Relaxed point defects in CuNi3O6 (R3)

Each is one defect in a periodic cell, named by the atoms that it adds and removes. Nearby atoms may have rearranged, and its site needn't be the most stable one. Unless it was free, the lattice is the bulk crystal's, which may come from another functional.

One O vacancy (Cu8Ni24O47, net moment 10 μB), relaxed in r2SCAN:
79
Lattice="4.8478 8.3966 0 0 -16.7932 0 0 -27.9886 -8.8647" pbc="T T T"
Cu 2.417 -37.782 -8.574
Cu 0.019 -33.586 -8.585
Cu 4.846 -33.581 -8.568
Cu 2.416 -29.392 -8.587
O 0.666 -37.882 -7.706
O 3.053 -33.697 -7.711
O 0.779 -32.059 -7.717
O 3.361 -30.855 -7.697
O 0.668 -29.491 -7.727
O 3.218 -27.842 -7.714
O 0.946 -26.65 -7.709
O 3.14 -25.292 -7.709
O 0.79 -23.644 -7.7
O 3.363 -22.465 -7.711
O 3.171 -19.414 -7.723
Ni 2.403 -32.195 -6.779
Ni 4.806 -28.031 -6.766
Ni 2.426 -23.801 -6.773
Ni 4.843 -19.602 -6.787
Ni 2.426 -26.597 -6.531
Ni 4.834 -22.402 -6.53
Ni 2.438 -18.195 -6.479
Ni 4.837 -14.008 -6.501
O 1.626 -30.935 -5.593
O 1.502 -27.969 -5.615
O 4.068 -26.724 -5.619
O 1.729 -25.108 -5.592
O 3.901 -23.747 -5.583
O 1.643 -22.542 -5.584
O 4.137 -20.913 -5.61
O 1.458 -19.539 -5.625
O 1.675 -16.722 -5.627
O 3.888 -15.374 -5.586
O 4.132 -18.374 -5.543
O 4.139 -12.587 -5.489
Ni 0.008 -25.191 -4.691
Ni 2.419 -20.99 -4.699
Ni 2.411 -12.612 -4.697
Ni 4.834 -8.4 -4.688
Cu 0.003 -27.98 -4.155
Cu 2.413 -15.399 -4.156
Cu 4.845 -11.202 -4.163
Cu 2.42 -23.781 -4.145
O 0.679 -23.864 -3.263
O 0.953 -21.05 -3.272
O 3.107 -19.675 -3.277
O 0.787 -18.042 -3.282
O 3.371 -16.848 -3.271
O 0.687 -15.479 -3.278
O 3.193 -13.839 -3.264
O 0.932 -12.643 -3.289
O 3.083 -11.261 -3.293
O 0.794 -9.62 -3.254
O 3.368 -8.445 -3.266
O 3.217 -5.444 -3.257
Ni 2.425 -18.186 -2.348
Ni 0.007 -13.982 -2.34
Ni 4.836 -13.975 -2.337
Ni 2.417 -9.772 -2.331
Ni 0.006 -16.791 -2.088
Ni 2.412 -12.563 -2.109
Ni 0.001 -8.376 -2.073
Ni 2.424 -4.185 -2.076
O 1.647 -16.926 -1.163
O 1.499 -13.918 -1.166
O 4.03 -12.677 -1.224
O 1.712 -11.082 -1.152
O 3.9 -9.735 -1.152
O 1.718 -2.695 -1.154
O 3.905 -1.347 -1.151
O 1.63 -8.487 -1.118
O 4.199 -6.897 -1.145
O 1.459 -5.551 -1.115
O 4.069 -4.332 -1.142
O 4.165 1.511 -1.111
Ni 2.472 -6.958 -0.318
Ni 4.841 -2.795 -0.252
Ni 2.421 1.414 -0.273
Ni 4.831 5.594 -0.283
